Relaxed structures: amorphous Si42Al23Zr23Sr12 oxynitride with 44% N

A learned potential made each cell by melting and quenching, and DFT then relaxed it at 0 K.

A cell of the glass, with its volume free (Al10N26O33Si17Sr5Zr9), relaxed in r2SCAN+rVV10:
100
Lattice="10.8191 0 0 0 10.8191 0 0 0 10.8191" pbc="T T T"
N 2.368 5.733 0.094
Zr 7.999 5.064 0.288
O 1.301 2.134 0.454
O 8.016 0.645 0.626
Sr 5.95 1.92 0.732
Zr 7.715 9.393 0.674
O 9.759 6.013 0.794
Al 0.094 9.877 0.777
Si 3.5 4.703 0.993
O 9.242 3.08 1.089
N 7.185 7.256 1.084
N 5.43 9.937 1.082
O 3.398 8.181 1.341
O 0.75 7.949 1.41
Si 9.014 1.54 1.541
O 4.609 5.894 1.49
N 10.451 0.551 1.844
Si 0.983 1.732 1.991
Si 10.564 6.708 1.976
O 7.112 4.365 2.214
Si 4.504 9.119 2.211
N 3.074 3.775 2.356
O 4.99 1.771 2.73
O 0.52 5.514 2.725
Al 2.13 8.281 2.692
O 7.947 9.362 2.703
N 2.295 1.103 2.81
Al 7.333 7.647 2.937
O 0.519 3.005 2.98
O 8.359 1.598 3.084
Si 3.518 2.223 3.131
Si 4.384 6.468 3.093
O 9.659 7.359 3.141
N 5.363 7.923 3.229
Al 1.653 4.366 3.378
N 3.378 9.6 3.385
N 2.764 6.791 3.583
Sr 9.31 3.954 3.661
Si 6.56 4.907 3.65
O 0.839 9.122 3.677
N 4.957 5.171 3.994
O 7.498 6.196 3.973
Al 1.832 10.647 4.067
Zr 9.385 10.799 4.067
Sr 6.222 1.213 4.58
Al 10.502 8.038 4.566
N 0.268 0.576 4.84
O 6.958 3.719 4.835
N 3.74 2.402 4.898
Zr 4.272 8.888 5.119
Al 3.997 4.204 5.238
Si 2.25 6.481 5.223
O 9.178 8.98 5.182
N 2.173 4.732 5.284
O 0.784 7.098 5.492
O 5.995 9.686 5.507
O 2.828 10.643 5.605
N 8.504 0.666 5.867
Si 3.068 1.395 6.131
N 3.542 7.161 6.168
Si 6.608 4 6.448
N 5.056 4.715 6.749
Zr 7.737 9.376 6.679
Zr 10.695 0.988 6.792
O 10.516 4.333 6.825
Al 1.394 3.912 6.86
N 1.753 2.064 6.993
O 6.114 7.264 7.124
O 4.285 0.993 7.161
N 7.825 4.852 7.226
Si 4.692 6.427 7.185
Si 7.937 1.452 7.309
N 6.457 2.482 7.321
Si 9.254 4.043 7.844
N 9.259 2.321 7.863
N 8.651 8.052 7.944
N 7.062 0.123 7.952
Al 7.602 6.588 7.978
O 10.635 10.253 7.991
Si 5.623 1.01 8.08
O 1.995 4.464 8.44
N 4.206 6.185 8.828
Al 10.106 8.746 8.81
Zr 5.726 4.284 9.014
O 0.727 7.777 9.119
O 9.335 4.731 9.326
Sr 2.392 1.038 9.49
Si 3.061 5.101 9.465
N 4.957 0.713 9.609
N 6.798 5.973 9.592
O 3.973 8.881 9.717
O 6.442 9.004 9.833
O 7.015 3.486 10.219
Si 5.105 9.978 10.21
N 4.103 3.921 10.349
Zr 2.192 7.965 10.333
Zr 5.577 7.231 10.617
O 9.609 9.246 10.588
Sr 0.345 4.183 10.669
O 1.599 9.911 10.773

A cell of the glass, with its volume free (Al9N27O34Si18Sr5Zr10), relaxed in r2SCAN+rVV10:
103
Lattice="11.0867 0 0 0 11.0867 0 0 0 11.0867" pbc="T T T"
Si 7.304 7.043 0.003
O 2.335 5.361 0.211
N 7.417 3.526 0.474
Si 10.225 6.171 0.456
Si 1.499 10.029 0.54
N 0.326 0.175 0.589
O 4.854 4.615 0.613
O 2.466 1.736 0.747
N 8.814 7.035 0.822
O 0.46 3.165 0.884
Si 5.877 0.541 1.115
Si 8.349 2.223 1.107
O 7.479 0.833 1.17
Zr 4.215 6.483 1.198
N 6.151 7.287 1.226
O 3.046 10.12 1.23
Si 0.931 1.6 1.313
N 5.171 2.131 1.255
Si 5.953 3.655 1.339
Al 1.416 4.589 1.532
O 0.947 8.929 1.671
O 0.038 5.697 1.76
Al 3.54 2.358 2.002
O 5.539 10.771 2.477
N 8.813 2.655 2.722
N 2.532 3.755 2.732
Zr 7.656 7.404 2.699
N 3.046 6.915 2.804
Al 3.849 10.654 2.795
N 0.485 1.374 2.927
O 6.237 4.134 2.894
Al 2.102 8.449 2.94
O 8.287 9.127 3.228
Sr 10.379 10.15 3.162
O 3.261 1.135 3.285
Si 10.204 2.175 3.591
O 3.412 9.342 3.816
Zr 1.94 2.541 4.217
O 8.201 5.872 4.174
Zr 7.605 3.672 4.335
N 6.187 7.473 4.324
N 11.025 3.494 4.367
O 1.115 8.458 4.481
Sr 1.121 5.892 4.592
Zr 4.228 7.472 4.598
O 9.613 1.114 4.717
Sr 6.983 10.139 4.999
O 3.58 5.706 5.261
Si 7.296 6.693 5.369
N 6.253 2.658 5.662
N 3.252 2.79 5.762
O 10.712 10.136 5.753
Si 10.554 3.583 5.975
O 8.159 7.934 6.014
Si 0.762 9.005 6.037
Zr 4.698 4.261 6.072
O 4.618 10.672 6.056
N 8.884 3.709 6.189
Al 10.114 0.564 6.409
N 6.787 5.508 6.474
O 0.128 2.109 6.604
O 0.411 4.722 6.641
O 0.036 7.674 6.643
O 4.356 7.911 6.598
Zr 4.102 1.328 6.849
Al 3.787 9.449 7.036
O 8.523 0.697 7.095
N 1.957 9.65 7.088
Al 9.444 7.696 7.196
Si 8.205 4.867 7.337
Zr 7.254 2.153 7.42
N 9.314 6.022 7.855
O 4.496 4.282 7.979
Si 0.872 1.905 8.144
N 2.429 1.148 8.2
N 0.031 0.362 8.388
N 5.515 1.39 8.431
O 9.223 8.945 8.391
Zr 0.088 5.388 8.547
Sr 5.096 6.588 8.537
Si 1.62 10.643 8.485
N 7.821 3.77 8.635
O 6.937 10.249 8.57
O 4.37 9.847 8.699
O 1.984 6.227 8.759
N 0.543 3.296 9.025
Si 5.589 10.952 9.176
Si 7.973 9.269 9.334
O 7.031 8.04 9.798
Sr 3.781 2.946 9.91
N 1.954 9.886 9.998
Zr 9.989 0.166 10.18
Si 8.008 4.394 10.199
O 7.016 5.699 10.196
Si 2.05 6.689 10.312
Al 10.582 3.258 10.5
N 9.72 4.868 10.473
O 0.343 6.864 10.519
Al 3.773 9.528 10.515
N 3.454 7.629 10.677
O 8.592 9.963 10.652
N 5.267 10.762 10.828
N 9.415 1.931 10.87

A cell of the glass, with its volume free (Al10N26O33Si17Sr5Zr9), relaxed in r2SCAN+rVV10:
100
Lattice="10.8802 0 0 0 10.8802 0 0 0 10.8802" pbc="T T T"
Si 3.477 0.073 0.167
N 0.784 3.013 0.699
O 8.609 4.259 0.829
Zr 2.043 7.6 0.82
O 10.218 6.875 0.939
Sr 7.783 6.832 1.131
N 3.485 9.531 1.098
Al 4.263 2.56 1.192
Si 4.497 5.52 1.163
Zr 10.825 4.899 1.298
Al 4.974 8.484 1.266
N 2.981 1.229 1.432
Sr 8.089 1.881 1.415
N 3.471 4.203 1.529
N 3.977 7.009 1.645
Si 10.563 10.274 1.56
O 6.056 5.134 1.661
Si 1.457 2.024 1.871
N 8.916 10.337 1.915
N 0.837 9.039 2.093
O 5.694 2.565 2.174
O 6.406 8.916 2.232
N 0.494 0.676 2.454
N 1.301 5.992 2.645
Zr 2.506 10.295 2.769
Si 5.957 4.03 2.912
Zr 10.703 7.396 2.925
Si 7.854 9.496 2.9
N 1.726 2.836 3.349
N 9.52 5.493 3.274
N 8.545 8.047 3.492
O 9.691 2.657 3.55
Zr 2.692 4.666 3.568
N 7.35 3.725 3.775
N 4.803 4.715 3.946
Si 9.037 4.08 4
O 3.696 9.099 4.035
Al 10.514 1.215 4.056
O 7.148 10.414 4.15
N 3.046 0.649 4.581
Si 2.116 2.077 4.855
Zr 8.684 6.662 4.935
O 10.81 7.305 5.038
O 9.724 0.014 5.101
Zr 5.916 8.898 5.074
O 6.439 6.738 5.204
Si 5.264 5.481 5.395
Si 3.229 10.002 5.401
O 0.705 1.434 5.525
Si 7.32 3.49 5.505
N 2.755 3.353 5.71
N 8.75 4.457 5.728
Al 8.105 0.181 5.83
O 7.383 1.87 5.759
N 1.615 9.546 5.843
Sr 4.933 1.76 5.925
O 3.97 6.292 5.958
Si 0.748 8.129 6.184
N 4.673 9.889 6.304
N 6.071 4.288 6.358
N 7.504 9.313 6.442
Al 0.205 10.735 6.438
O 10.299 8.956 6.853
O 1.437 7.041 7.15
O 8.778 7.013 7.154
Si 8.725 8.661 7.382
O 8.808 0.653 7.521
Al 2.616 3.263 7.522
Al 3.087 6.469 7.474
Zr 7.463 5.38 7.692
O 3.907 2.045 8.008
O 3.066 4.882 8.226
O 6.089 6.654 8.301
O 0.348 10.684 8.341
O 6.345 1.465 8.48
Al 8.043 1.982 8.547
Sr 5.875 9.694 8.576
O 3.805 7.533 8.693
N 7.808 3.76 8.825
N 1.457 2.966 8.896
O 8.776 9.217 8.922
Al 9.58 10.879 9.138
Sr 10.692 6.779 9.195
Si 4.911 1.729 9.26
Si 5.042 6.907 9.505
O 8.269 6.069 9.725
Si 1.113 9.992 9.686
O 2.294 0.161 9.939
N 9.279 1.644 9.903
Al 10.858 2.682 9.899
O 10.266 4.437 9.905
N 1.422 8.418 9.967
Si 8.638 4.516 10.086
Zr 2.57 4.126 10.153
N 4.92 0.396 10.304
O 4.494 2.94 10.326
O 4.632 5.572 10.366
O 5.719 7.998 10.544
O 1.531 5.732 10.809
O 10.712 10.405 10.758

A cell of the glass, with its volume free (Al9N27O34Si18Sr5Zr10), relaxed in r2SCAN+rVV10:
103
Lattice="10.9451 0 0 0 10.9451 0 0 0 10.9451" pbc="T T T"
O 2.101 9.861 0.038
Al 5.368 1.473 0.379
O 9.16 5.934 0.463
N 4.765 6.034 0.565
N 4.682 3.193 0.695
O 7.298 4.404 0.907
O 4.294 8.798 0.904
O 7.172 9.404 1.01
Sr 9.128 1.493 1.118
O 0.766 7.562 1.069
Si 3.171 9.948 1.263
N 3.71 0.614 1.555
Zr 2.861 2.553 1.689
Zr 0.9 5.724 1.839
Sr 9.391 8.183 1.82
O 10.406 10.462 1.831
Si 8.667 5.145 1.88
O 6.2 0.821 1.971
Zr 5.537 4.859 2.102
Si 6.674 10.214 2.334
O 9.089 3.666 2.51
O 10.127 5.885 2.703
O 7.591 6.098 2.689
O 1.166 3.714 2.764
N 2.437 9.636 2.8
O 8.037 10.698 3.135
N 4.062 3.496 3.18
N 2.377 6.579 3.258
Al 3.24 0.27 3.446
N 1.745 1.301 3.413
O 5.852 9.359 3.434
O 6.725 3.796 3.486
Zr 0.386 10.559 3.468
O 5.253 6.37 3.654
Zr 5.674 2.136 3.783
Si 2.119 8.255 3.793
Si 0.911 2.641 4.047
Si 3.776 6.62 4.294
N 8.486 8.354 4.417
N 0.595 8.574 4.406
N 10.267 2.099 4.485
Zr 8.54 3.514 4.575
Si 8.318 9.999 4.59
Zr 7.096 6.909 4.69
N 4.415 0.492 4.832
Al 3.443 3.814 4.847
N 3.473 8.181 4.917
N 7.32 2.018 5.087
N 9.857 10.443 5.142
N 1.755 3.303 5.429
O 3.647 5.45 5.444
Al 10.056 8.36 5.52
Zr 5.041 9.439 5.451
O 4.778 3.045 5.676
Sr 1.18 5.879 5.745
O 7.167 10.423 5.72
O 7.678 5.254 5.791
Si 10.132 1.006 5.869
O 9.952 6.617 5.89
Si 7.258 1.027 6.435
Al 4.421 1.491 6.418
N 6.114 7.661 6.4
O 9.516 3.821 6.656
N 0.454 1.201 6.941
Si 1.586 2.458 6.942
Al 9.138 5.527 6.936
N 8.832 1.076 7.12
Sr 5.571 4.847 7.132
N 5.922 1.247 7.428
O 3.021 1.786 7.39
O 9.665 8.724 7.396
N 4.813 9.717 7.628
O 1.54 6.535 7.909
O 4.208 6.802 7.907
Si 5.3 8.075 7.92
Zr 9.959 2.578 8.324
N 0.98 3.3 8.332
Zr 9.118 10.468 8.597
Si 5.65 10.943 8.584
N 9.569 6.147 8.661
Si 2.861 6.345 8.713
Si 9.912 7.799 8.772
N 7.203 10.436 9.106
Sr 2.026 0.651 9.35
N 3.144 4.774 9.326
O 0.309 8.522 9.344
O 6.167 4.284 9.45
N 5.74 7.969 9.627
O 10.075 0.91 9.658
N 8.958 3.725 9.819
Si 1.649 3.997 9.751
O 4.779 0.534 9.883
O 8.833 8.522 9.854
O 2.968 7.455 10.031
Si 9.854 5.198 10.096
Al 7.137 8.983 10.22
Si 7.336 3.601 10.389
Al 4.625 4.531 10.387
N 0.537 4.965 10.638
Al 1.44 8.284 10.609
O 7.033 2.036 10.716
O 1.974 2.72 10.781
Si 4.555 7.54 10.814

A cell of the glass, with its volume free (Al9N25O33Si17Sr5Zr9), relaxed in r2SCAN+rVV10:
98
Lattice="10.8183 0 0 0 10.8183 0 0 0 10.8183" pbc="T T T"
N 9.422 0.237 0.048
Sr 3.697 0.598 0.014
O 1.18 1.454 0.147
Si 4.937 5.057 0.108
N 4.036 6.541 0.223
N 1.008 9.535 0.288
Al 6.473 9.495 0.388
O 3.775 4.014 0.714
O 4.721 9.155 0.761
Zr 7.611 6.505 0.888
Al 0.333 2.714 1.041
N 6.369 4.882 0.985
N 9.676 7.949 1.224
Si 4.42 7.697 1.477
Al 9.189 9.875 1.498
N 7.275 1.631 1.65
O 1.878 5.36 1.937
O 4.363 2.006 2.038
N 7.442 9.57 1.981
O 9.808 2.655 2.113
Zr 6.022 3.308 2.186
O 5.876 7.25 2.177
O 1.422 2.7 2.359
Zr 1.454 9.514 2.458
O 10.525 10.403 2.549
O 2.942 10.799 2.539
Si 8.432 2.224 2.76
Zr 2.998 3.692 2.788
Si 9.697 7.336 2.82
N 3.212 7.869 2.753
N 8.602 6.038 2.926
Al 7.027 0.176 2.998
Si 3.956 1.031 3.316
O 0.485 7.291 3.262
Al 2.054 6.435 3.354
N 7.603 3.48 3.542
O 4.925 4.181 3.64
N 5.442 0.493 3.937
O 8.448 1.009 3.889
Zr 6.776 7.486 4.076
O 9.256 8.218 4.144
O 3.072 2.019 4.23
Si 8.251 4.883 4.209
Sr 0.507 1.569 4.264
O 2.688 5.074 4.311
Si 3.675 8.047 4.506
O 1.147 9.872 4.581
N 4.922 6.977 4.786
Al 4.342 5.21 4.975
O 2.213 7.466 5.043
O 9.373 4.164 5.219
N 7.192 5.724 5.224
N 6.798 9.368 5.182
Zr 0.126 7.927 5.392
N 3.904 9.502 5.359
Si 5.39 10.372 5.381
Sr 7.532 2.185 6.007
O 0.812 3.316 5.996
O 0.052 6.076 6.033
Al 2.243 9.978 5.975
Si 10.586 4.488 6.311
Si 7.856 9.506 6.464
N 4.817 4.719 6.692
Si 6.422 5.392 6.718
O 9.013 8.344 6.736
O 8.78 0.026 6.755
N 5.599 0.58 6.819
O 2.544 0.682 6.766
O 0.988 9.072 6.95
O 7.309 4.232 7.536
Si 3.974 0.864 7.585
O 6.479 6.75 7.606
O 10.258 4.297 7.914
O 6.974 9.35 7.897
Zr 10.232 9.822 7.977
Sr 1.403 2.591 8.205
Si 4.271 4.007 8.213
N 3.899 2.364 8.336
Si 5.915 10.55 8.481
N 4.22 10.272 8.612
Sr 4.453 7.667 8.723
Zr 8.061 7.421 8.766
O 0.479 0.377 8.875
O 2.921 4.809 8.871
Si 7.2 4.215 9.241
N 9.888 8.383 9.298
N 5.487 4.511 9.386
Al 9.62 4.191 9.559
N 8.207 2.918 9.727
N 8.307 5.558 9.777
N 6.512 0.188 10.007
N 6.942 7.907 10.348
O 0.976 6.9 10.45
Si 0.254 0.179 10.531
Al 7.888 1.312 10.64
O 0.28 3.982 10.582
Zr 2.101 5.367 10.738
Si 10.814 8.174 10.71

A cell of the glass, with its volume free (Al10N26O33Si17Sr5Zr9), relaxed in r2SCAN+rVV10:
100
Lattice="10.8432 0 0 0 10.8432 0 0 0 10.8432" pbc="T T T"
O 4.296 6.242 0.31
N 7.481 2.851 0.441
Al 8.694 1.446 0.487
Sr 9.955 5.555 0.474
Zr 2.359 7.152 0.704
Si 0.457 9.802 0.76
N 9.667 10.41 0.77
Si 5.705 2.86 0.908
Zr 3.497 10.656 0.89
N 5.37 9.577 0.981
O 1.355 0.226 1.119
Al 6.563 8.226 1.07
Sr 1.673 2.696 1.215
O 7.535 0.329 1.437
N 5.078 1.409 1.495
O 1.368 5.38 1.631
N 0.724 8.373 1.739
O 9.732 2.272 1.805
Al 5.027 5.733 1.894
Si 5.958 0.01 1.982
N 8.103 8.507 2.036
N 5.682 4.067 2.148
Si 8.657 10.077 2.138
O 6.172 6.991 2.317
N 8.422 5.516 2.479
Zr 7.752 3.693 2.568
O 3.53 6.255 2.705
N 3.259 10.717 2.936
Si 8.015 7.085 3.02
Si 2.107 5.467 3.127
Si 10.006 1.544 3.285
Si 0.409 7.925 3.383
N 9.223 0.09 3.517
N 6.226 10.4 3.61
O 0.757 1.668 3.679
N 2.355 3.906 3.688
O 9.684 7.55 3.757
O 6.99 2.3 3.932
Sr 4.6 2.376 3.908
N 1.32 6.653 4.038
O 9.358 2.732 4.26
Sr 5.035 8.178 4.313
Zr 2.224 10.76 4.516
O 7.446 7.179 4.593
O 0.725 9.125 4.557
Si 1.56 2.855 4.718
Zr 7.316 0.607 4.811
O 2.648 1.796 5.302
Al 8.995 7.348 5.444
O 3.702 9.856 5.611
Si 9.661 3.37 5.733
O 3.683 6.59 5.772
N 0.497 3.424 5.893
O 5.599 3.804 6.095
O 8.622 4.494 6.123
O 9.083 9.023 6.108
N 5.496 1.08 6.191
Zr 1.46 6.78 6.166
Al 10.826 9.381 6.22
N 10.308 6.573 6.443
O 0.672 0.095 6.612
Si 4.765 10.481 6.69
Zr 4.169 5.054 6.836
O 5.967 9.351 6.896
O 8.039 0.296 6.974
O 9.512 2.323 7.127
Si 5.6 2.485 7.11
Al 7.743 9.341 7.311
N 1.186 8.527 7.436
O 2.14 5.274 7.476
Al 0.367 2.859 7.684
O 7.617 7.409 7.727
O 4.161 2.886 7.828
Zr 9.229 5.51 7.908
Si 8.341 1.493 8.04
O 3.827 10.432 8.067
O 1.587 1.807 8.328
N 6.925 2.431 8.284
Zr 1.772 10.518 8.28
O 4.73 5.85 8.508
N 10.815 4.34 8.75
Al 0.373 7.89 9.025
Al 3.077 2.467 9.144
Si 1.496 5.062 9.055
Sr 4.848 8.257 9.143
N 8.283 9.441 9.102
O 7.85 4.765 9.312
Si 8.124 7.762 9.284
N 9.626 7.028 9.418
N 9.155 1.127 9.512
Si 6.949 3.491 9.699
N 1.467 6.599 9.819
N 0.321 9.655 9.798
N 2.595 4.08 9.892
Al 4.229 4.951 9.947
Si 9.496 10.312 9.854
N 5.324 3.568 10.245
O 3.104 1.194 10.299
O 6.922 7.474 10.357
O 2.881 8.903 10.696
